Relaxed structures from a DFT study of B on C's site at the Frank partial of interstitial type in C (Fd-3m)

They can include metastable forms and reference structures, such as a clean host or a free molecule. Learned potentials proposed many of the starting structures, and made any amorphous part.

The host alone in the dipole's cell (C624), relaxed in r2SCAN:
624
Lattice="13.1884 -13.3421 0.0001 13.2961 13.3421 0.0001 0 0 10.0687" pbc="T T T"
C 16.675 -8.151 0.004
C 16.703 -6.623 0.03
C 12.284 -6.461 0.007
C 9.328 -6.072 0.001
C 13.761 -5.958 0.022
C 9.311 -4.507 0.027
C 13.771 -4.418 0.05
C 10.79 -3.916 0.046
C 15.316 3.925 0.046
C 12.335 4.426 0.05
C 16.795 4.515 0.027
C 12.345 5.967 0.022
C 16.778 6.081 0.001
C 13.822 6.469 0.007
C 9.404 6.631 0.03
C 9.431 8.159 0.004
C 18.185 -6.249 0.052
C 18.209 -4.685 0.069
C 19.684 -4.317 0.072
C 15.266 -3.949 0.067
C 19.737 -2.736 0.092
C 15.287 -2.383 0.098
C 10.781 -2.346 0.079
C 7.78 -1.945 0.083
C 16.788 -1.917 0.127
C 12.289 -1.816 0.087
C 12.301 -0.249 0.114
C 13.805 0.258 0.114
C 13.817 1.825 0.087
C 9.318 1.925 0.127
C 18.326 1.953 0.083
C 10.819 2.392 0.098
C 15.325 2.354 0.079
C 6.369 2.745 0.091
C 10.84 3.957 0.067
C 6.422 4.326 0.072
C 7.897 4.694 0.069
C 7.922 6.258 0.052
C 16.78 -0.299 0.192
C 9.326 0.307 0.192
C 7.851 -0.162 0.295
C 18.255 0.171 0.295
C 5.332 -0.902 1.007
C 20.775 0.911 1.007
C 23.573 -1.251 1.143
C 3.877 -0.722 1.072
C 22.239 -0.705 1.094
C 3.867 0.714 1.094
C 22.229 0.731 1.072
C 2.533 1.26 1.143
C 12.997 -12.576 1.157
C 15.849 -10.583 1.205
C 11.586 -10.528 1.189
C 13.008 -10.007 1.204
C 8.634 -8.699 1.218
C 13.014 -8.492 1.233
C 10.091 -8.068 1.23
C 14.475 -8.011 1.248
C 7.134 -6.306 1.241
C 7.115 -4.75 1.244
C 4.12 -3.137 1.19
C 21.95 -3.108 1.224
C 23.445 -2.751 1.205
C 5.549 -2.39 1.182
C 24.912 1.278 1.151
C 20.557 2.399 1.182
C 4.157 3.116 1.224
C 21.986 3.145 1.19
C 18.991 4.759 1.244
C 18.972 6.314 1.241
C 11.631 8.019 1.248
C 16.015 8.077 1.23
C 13.092 8.501 1.233
C 17.472 8.707 1.218
C 13.098 10.015 1.204
C 14.52 10.537 1.189
C 14.491 12.073 1.151
C 13.109 12.585 1.157
C 17.394 -8.724 1.26
C 18.911 -6.848 1.312
C 10.072 -6.537 1.255
C 14.493 -6.488 1.275
C 15.977 -6.055 1.293
C 11.542 -5.964 1.271
C 20.409 -4.93 1.309
C 15.999 -4.504 1.32
C 11.537 -4.416 1.298
C 17.488 -4.088 1.338
C 8.565 -4.037 1.289
C 13.029 -3.894 1.313
C 8.534 -2.419 1.331
C 13.036 -2.339 1.341
C 10.034 -1.831 1.348
C 16.072 1.84 1.348
C 13.07 2.347 1.341
C 17.572 2.427 1.331
C 13.077 3.903 1.313
C 17.541 4.045 1.289
C 8.618 4.096 1.337
C 14.57 4.425 1.298
C 10.107 4.513 1.32
C 5.697 4.939 1.309
C 14.564 5.972 1.271
C 10.129 6.063 1.293
C 11.614 6.497 1.275
C 16.034 6.546 1.255
C 7.195 6.857 1.312
C 8.712 8.732 1.26
C 17.524 -2.494 1.376
C 19.021 -2.089 1.422
C 14.544 -1.841 1.358
C 14.55 -0.268 1.382
C 10.06 -0.233 1.413
C 16.046 0.242 1.413
C 11.557 0.276 1.382
C 11.562 1.849 1.358
C 7.085 2.097 1.422
C 8.582 2.502 1.376
C 18.985 -0.427 1.666
C 7.121 0.436 1.665
C 5.733 -0.067 2.156
C 20.373 0.076 2.156
C 21.47 -1.039 2.343
C 4.637 1.048 2.342
C 13.672 -12.064 2.419
C 3.356 -2.73 2.434
C 3.25 -1.243 2.362
C 1.861 -0.753 2.396
C 24.251 -0.748 2.404
C 1.855 0.756 2.404
C 24.245 0.762 2.397
C 22.856 1.251 2.362
C 22.751 2.739 2.435
C 12.434 12.073 2.419
C 13.712 -10.526 2.457
C 10.865 -10.033 2.454
C 15.156 -10.045 2.469
C 10.837 -8.529 2.483
C 15.193 -8.545 2.501
C 16.675 -8.151 2.521
C 12.286 -7.986 2.497
C 7.867 -6.742 2.499
C 16.703 -6.623 2.547
C 12.284 -6.461 2.524
C 9.328 -6.072 2.518
C 13.761 -5.958 2.539
C 9.311 -4.507 2.544
C 6.379 -4.32 2.49
C 6.321 -2.762 2.478
C 21.242 -2.512 2.477
C 4.864 2.52 2.477
C 19.785 2.771 2.478
C 19.727 4.329 2.491
C 16.795 4.515 2.544
C 21.187 5.063 2.485
C 12.345 5.967 2.539
C 16.778 6.081 2.518
C 13.822 6.469 2.524
C 9.404 6.631 2.547
C 18.239 6.75 2.499
C 13.82 7.995 2.497
C 9.431 8.159 2.521
C 18.216 8.288 2.484
C 15.269 8.537 2.483
C 10.913 8.554 2.501
C 15.241 10.042 2.454
C 10.951 10.053 2.469
C 12.394 10.534 2.457
C 18.185 -6.249 2.569
C 18.209 -4.685 2.587
C 13.771 -4.418 2.567
C 19.684 -4.317 2.589
C 10.79 -3.916 2.563
C 15.266 -3.949 2.584
C 19.737 -2.736 2.609
C 15.287 -2.383 2.615
C 10.781 -2.346 2.596
C 7.78 -1.945 2.6
C 16.788 -1.917 2.644
C 12.289 -1.816 2.605
C 12.301 -0.249 2.631
C 13.805 0.258 2.631
C 13.817 1.825 2.605
C 9.318 1.925 2.644
C 18.326 1.953 2.6
C 10.819 2.392 2.615
C 15.325 2.354 2.596
C 6.369 2.745 2.609
C 15.316 3.925 2.563
C 10.84 3.957 2.584
C 6.422 4.326 2.589
C 12.335 4.426 2.567
C 7.897 4.694 2.587
C 7.922 6.258 2.569
C 16.78 -0.299 2.709
C 9.326 0.307 2.709
C 7.851 -0.162 2.812
C 18.255 0.171 2.812
C 5.332 -0.902 3.524
C 20.775 0.911 3.524
C 3.877 -0.722 3.59
C 22.239 -0.705 3.611
C 3.867 0.714 3.611
C 22.229 0.731 3.59
C 12.997 -12.576 3.674
C 15.849 -10.583 3.722
C 11.586 -10.528 3.706
C 13.008 -10.007 3.721
C 8.634 -8.699 3.735
C 13.014 -8.492 3.75
C 10.091 -8.068 3.748
C 4.12 -3.137 3.707
C 21.95 -3.108 3.741
C 23.445 -2.751 3.722
C 5.549 -2.39 3.699
C 23.573 -1.251 3.66
C 2.533 1.26 3.66
C 24.912 1.278 3.668
C 20.557 2.399 3.699
C 4.157 3.116 3.741
C 21.986 3.145 3.707
C 16.015 8.077 3.748
C 13.092 8.501 3.75
C 17.472 8.707 3.735
C 13.098 10.015 3.721
C 14.52 10.537 3.706
C 14.491 12.073 3.668
C 13.109 12.585 3.674
C 17.394 -8.724 3.777
C 14.475 -8.011 3.765
C 18.911 -6.848 3.829
C 10.072 -6.537 3.772
C 14.493 -6.488 3.793
C 7.134 -6.306 3.758
C 15.977 -6.055 3.81
C 11.542 -5.963 3.788
C 20.409 -4.93 3.826
C 7.115 -4.75 3.761
C 15.999 -4.504 3.837
C 11.537 -4.416 3.816
C 8.565 -4.037 3.806
C 13.029 -3.894 3.831
C 8.534 -2.419 3.848
C 17.572 2.427 3.848
C 13.077 3.903 3.831
C 17.541 4.045 3.806
C 14.57 4.425 3.816
C 10.107 4.513 3.837
C 18.991 4.759 3.761
C 5.697 4.939 3.826
C 14.564 5.972 3.788
C 10.129 6.063 3.81
C 18.972 6.314 3.758
C 11.614 6.497 3.793
C 16.034 6.546 3.772
C 7.195 6.857 3.829
C 11.631 8.019 3.765
C 8.712 8.732 3.777
C 17.488 -4.088 3.855
C 17.524 -2.494 3.893
C 13.036 -2.339 3.858
C 19.021 -2.089 3.939
C 10.034 -1.831 3.865
C 14.544 -1.841 3.875
C 14.549 -0.268 3.899
C 10.06 -0.233 3.93
C 16.046 0.242 3.93
C 11.557 0.276 3.899
C 11.562 1.849 3.875
C 16.072 1.84 3.865
C 7.085 2.097 3.939
C 13.07 2.347 3.858
C 8.582 2.502 3.893
C 8.618 4.096 3.855
C 18.985 -0.427 4.183
C 7.121 0.436 4.183
C 5.733 -0.067 4.673
C 20.373 0.076 4.673
C 13.672 -12.064 4.936
C 3.25 -1.243 4.879
C 21.47 -1.039 4.86
C 1.861 -0.753 4.914
C 24.251 -0.748 4.921
C 1.855 0.756 4.921
C 24.245 0.762 4.914
C 4.637 1.048 4.86
C 22.856 1.251 4.879
C 12.434 12.073 4.936
C 13.712 -10.526 4.974
C 10.865 -10.033 4.971
C 15.156 -10.045 4.986
C 10.837 -8.529 5
C 15.193 -8.545 5.018
C 16.675 -8.151 5.039
C 12.286 -7.986 5.014
C 7.867 -6.742 5.016
C 12.284 -6.461 5.041
C 9.328 -6.072 5.035
C 6.379 -4.32 5.008
C 6.321 -2.762 4.995
C 3.356 -2.73 4.952
C 21.242 -2.512 4.994
C 4.864 2.52 4.994
C 22.751 2.739 4.952
C 19.785 2.771 4.995
C 19.727 4.329 5.008
C 21.187 5.063 5.002
C 16.778 6.081 5.036
C 13.822 6.469 5.041
C 18.239 6.75 5.016
C 13.82 7.995 5.014
C 9.431 8.159 5.039
C 18.216 8.288 5.002
C 15.269 8.537 5
C 10.913 8.554 5.018
C 15.241 10.042 4.971
C 10.951 10.053 4.986
C 12.394 10.534 4.974
C 16.703 -6.623 5.064
C 18.185 -6.249 5.086
C 13.761 -5.958 5.057
C 18.209 -4.685 5.104
C 9.311 -4.507 5.061
C 13.771 -4.418 5.084
C 19.684 -4.318 5.106
C 10.79 -3.916 5.08
C 15.266 -3.949 5.101
C 19.737 -2.736 5.126
C 15.287 -2.383 5.132
C 10.781 -2.346 5.113
C 7.78 -1.945 5.117
C 12.289 -1.816 5.122
C 12.301 -0.249 5.148
C 13.805 0.258 5.148
C 13.817 1.825 5.122
C 18.326 1.953 5.117
C 10.819 2.392 5.132
C 15.325 2.354 5.113
C 6.369 2.745 5.126
C 15.316 3.925 5.08
C 10.84 3.957 5.101
C 6.422 4.326 5.106
C 12.335 4.426 5.084
C 16.795 4.515 5.061
C 7.897 4.694 5.104
C 12.345 5.967 5.057
C 7.922 6.258 5.086
C 9.404 6.631 5.064
C 16.788 -1.917 5.162
C 16.78 -0.299 5.226
C 9.326 0.307 5.226
C 9.318 1.925 5.162
C 7.851 -0.162 5.329
C 18.255 0.171 5.329
C 5.332 -0.902 6.041
C 20.775 0.911 6.042
C 3.877 -0.722 6.107
C 22.239 -0.705 6.129
C 3.867 0.714 6.128
C 22.229 0.731 6.107
C 12.997 -12.576 6.191
C 15.849 -10.583 6.239
C 11.586 -10.528 6.223
C 13.008 -10.007 6.238
C 4.12 -3.137 6.224
C 23.445 -2.751 6.239
C 5.549 -2.39 6.216
C 23.573 -1.251 6.178
C 2.533 1.26 6.178
C 24.912 1.278 6.185
C 20.557 2.399 6.216
C 21.986 3.145 6.224
C 13.098 10.015 6.238
C 14.52 10.537 6.223
C 14.491 12.073 6.185
C 13.109 12.585 6.191
C 8.634 -8.699 6.252
C 17.394 -8.724 6.295
C 13.014 -8.492 6.267
C 10.091 -8.068 6.265
C 14.475 -8.011 6.282
C 18.911 -6.848 6.346
C 10.072 -6.537 6.29
C 14.493 -6.488 6.31
C 7.134 -6.306 6.275
C 15.977 -6.055 6.327
C 11.542 -5.964 6.305
C 20.409 -4.93 6.344
C 7.115 -4.75 6.278
C 11.537 -4.416 6.333
C 8.565 -4.037 6.324
C 13.029 -3.894 6.348
C 21.95 -3.108 6.258
C 4.157 3.116 6.258
C 13.077 3.903 6.348
C 17.541 4.045 6.324
C 14.57 4.425 6.333
C 18.991 4.759 6.279
C 5.697 4.939 6.343
C 14.564 5.972 6.305
C 10.129 6.063 6.327
C 18.972 6.314 6.275
C 11.614 6.497 6.31
C 16.034 6.546 6.29
C 7.195 6.857 6.346
C 11.631 8.019 6.282
C 16.015 8.077 6.265
C 13.092 8.501 6.267
C 8.712 8.732 6.295
C 17.472 8.707 6.252
C 15.999 -4.504 6.354
C 17.488 -4.088 6.372
C 17.524 -2.494 6.41
C 8.534 -2.419 6.365
C 13.036 -2.339 6.376
C 10.034 -1.831 6.382
C 14.544 -1.841 6.392
C 14.549 -0.268 6.416
C 10.06 -0.233 6.447
C 16.046 0.242 6.447
C 11.557 0.276 6.416
C 11.562 1.849 6.392
C 16.072 1.84 6.382
C 13.07 2.347 6.376
C 17.572 2.427 6.365
C 8.582 2.502 6.41
C 8.618 4.096 6.372
C 10.107 4.513 6.354
C 19.021 -2.089 6.456
C 7.085 2.097 6.456
C 18.985 -0.427 6.7
C 7.121 0.436 6.7
C 5.733 -0.067 7.191
C 20.374 0.076 7.191
C 3.25 -1.243 7.396
C 21.47 -1.039 7.377
C 1.861 -0.753 7.431
C 24.251 -0.748 7.438
C 1.855 0.756 7.438
C 24.245 0.762 7.431
C 4.637 1.048 7.377
C 22.856 1.251 7.397
C 13.672 -12.064 7.453
C 13.712 -10.526 7.491
C 10.865 -10.033 7.488
C 15.156 -10.045 7.504
C 10.837 -8.529 7.517
C 15.193 -8.545 7.535
C 12.286 -7.986 7.531
C 7.867 -6.742 7.533
C 6.379 -4.32 7.525
C 6.321 -2.762 7.512
C 3.356 -2.73 7.469
C 21.242 -2.512 7.511
C 4.864 2.52 7.511
C 22.751 2.739 7.469
C 19.785 2.771 7.512
C 19.727 4.329 7.525
C 21.187 5.063 7.519
C 18.239 6.75 7.534
C 13.82 7.995 7.531
C 18.216 8.288 7.519
C 15.269 8.537 7.517
C 10.913 8.554 7.535
C 15.241 10.042 7.488
C 10.951 10.053 7.504
C 12.394 10.534 7.491
C 12.434 12.073 7.453
C 16.675 -8.151 7.556
C 16.703 -6.623 7.581
C 12.284 -6.461 7.558
C 18.185 -6.249 7.604
C 9.328 -6.072 7.553
C 13.761 -5.958 7.574
C 18.209 -4.685 7.621
C 9.311 -4.507 7.578
C 13.771 -4.418 7.601
C 19.684 -4.318 7.623
C 10.79 -3.916 7.597
C 15.266 -3.949 7.618
C 19.737 -2.736 7.643
C 15.287 -2.383 7.649
C 10.781 -2.346 7.63
C 7.78 -1.945 7.634
C 12.289 -1.816 7.639
C 13.817 1.825 7.639
C 18.326 1.953 7.634
C 10.819 2.392 7.649
C 15.325 2.354 7.631
C 6.369 2.745 7.643
C 15.316 3.925 7.597
C 10.84 3.957 7.618
C 6.422 4.326 7.623
C 12.335 4.426 7.601
C 16.795 4.515 7.578
C 7.897 4.694 7.621
C 12.345 5.967 7.574
C 16.778 6.081 7.553
C 7.922 6.258 7.604
C 13.822 6.469 7.558
C 9.404 6.631 7.581
C 9.431 8.159 7.556
C 16.788 -1.917 7.679
C 16.78 -0.299 7.743
C 12.301 -0.249 7.665
C 9.326 0.307 7.743
C 13.805 0.258 7.665
C 9.318 1.925 7.679
C 7.851 -0.162 7.846
C 18.255 0.171 7.847
C 5.332 -0.902 8.559
C 3.877 -0.722 8.624
C 22.239 -0.705 8.646
C 3.867 0.714 8.646
C 22.229 0.731 8.624
C 20.775 0.911 8.559
C 12.997 -12.576 8.708
C 11.586 -10.528 8.741
C 4.12 -3.137 8.741
C 5.549 -2.39 8.734
C 23.573 -1.251 8.695
C 2.533 1.26 8.695
C 24.912 1.278 8.702
C 20.557 2.399 8.734
C 21.986 3.145 8.741
C 14.52 10.537 8.741
C 14.491 12.073 8.702
C 13.109 12.585 8.708
C 15.849 -10.583 8.756
C 13.008 -10.007 8.755
C 8.634 -8.699 8.769
C 17.394 -8.724 8.812
C 13.014 -8.492 8.784
C 10.091 -8.068 8.782
C 14.475 -8.011 8.799
C 10.072 -6.537 8.807
C 14.493 -6.488 8.827
C 7.134 -6.306 8.792
C 15.977 -6.055 8.845
C 11.542 -5.963 8.822
C 7.115 -4.75 8.796
C 11.537 -4.416 8.85
C 8.565 -4.037 8.841
C 21.95 -3.108 8.776
C 23.445 -2.751 8.756
C 4.157 3.116 8.775
C 17.541 4.045 8.841
C 14.57 4.425 8.85
C 18.991 4.759 8.796
C 14.564 5.972 8.822
C 10.129 6.063 8.845
C 18.972 6.314 8.792
C 11.614 6.497 8.827
C 16.034 6.546 8.807
C 11.631 8.019 8.799
C 16.015 8.077 8.782
C 13.092 8.501 8.784
C 8.712 8.732 8.812
C 17.472 8.707 8.769
C 13.098 10.015 8.755
C 18.911 -6.848 8.863
C 20.409 -4.93 8.861
C 15.999 -4.504 8.871
C 17.488 -4.088 8.889
C 13.029 -3.894 8.865
C 17.524 -2.494 8.927
C 8.534 -2.419 8.882
C 13.036 -2.339 8.893
C 10.034 -1.831 8.899
C 14.544 -1.841 8.909
C 14.55 -0.268 8.933
C 11.557 0.276 8.933
C 11.562 1.849 8.909
C 16.072 1.84 8.899
C 13.07 2.347 8.893
C 17.572 2.427 8.883
C 8.582 2.502 8.927
C 13.077 3.903 8.865
C 8.618 4.096 8.889
C 10.107 4.513 8.871
C 5.697 4.939 8.861
C 7.195 6.857 8.863
C 19.021 -2.089 8.973
C 10.06 -0.233 8.964
C 16.046 0.242 8.964
C 7.085 2.097 8.973
C 18.985 -0.427 9.217
C 7.121 0.436 9.217
C 5.733 -0.067 9.708
C 20.373 0.076 9.708
C 3.25 -1.243 9.914
C 21.47 -1.039 9.894
C 1.861 -0.753 9.948
C 24.245 0.762 9.948
C 4.637 1.048 9.894
C 22.856 1.251 9.914
C 13.672 -12.064 9.971
C 13.712 -10.526 10.008
C 10.865 -10.033 10.005
C 15.156 -10.045 10.021
C 10.837 -8.529 10.034
C 12.286 -7.986 10.049
C 6.379 -4.32 10.042
C 6.321 -2.762 10.029
C 3.356 -2.73 9.986
C 21.242 -2.512 10.028
C 24.251 -0.748 9.956
C 1.855 0.756 9.955
C 4.864 2.52 10.028
C 22.751 2.739 9.986
C 19.785 2.771 10.029
C 19.727 4.329 10.042
C 21.187 5.063 10.036
C 13.82 7.995 10.049
C 18.216 8.288 10.036
C 15.269 8.537 10.034
C 15.241 10.042 10.005
C 10.951 10.053 10.021
C 12.394 10.534 10.008
C 12.434 12.073 9.971
C 15.193 -8.545 10.052
C 7.867 -6.742 10.051
C 18.239 6.75 10.051
C 10.913 8.554 10.052
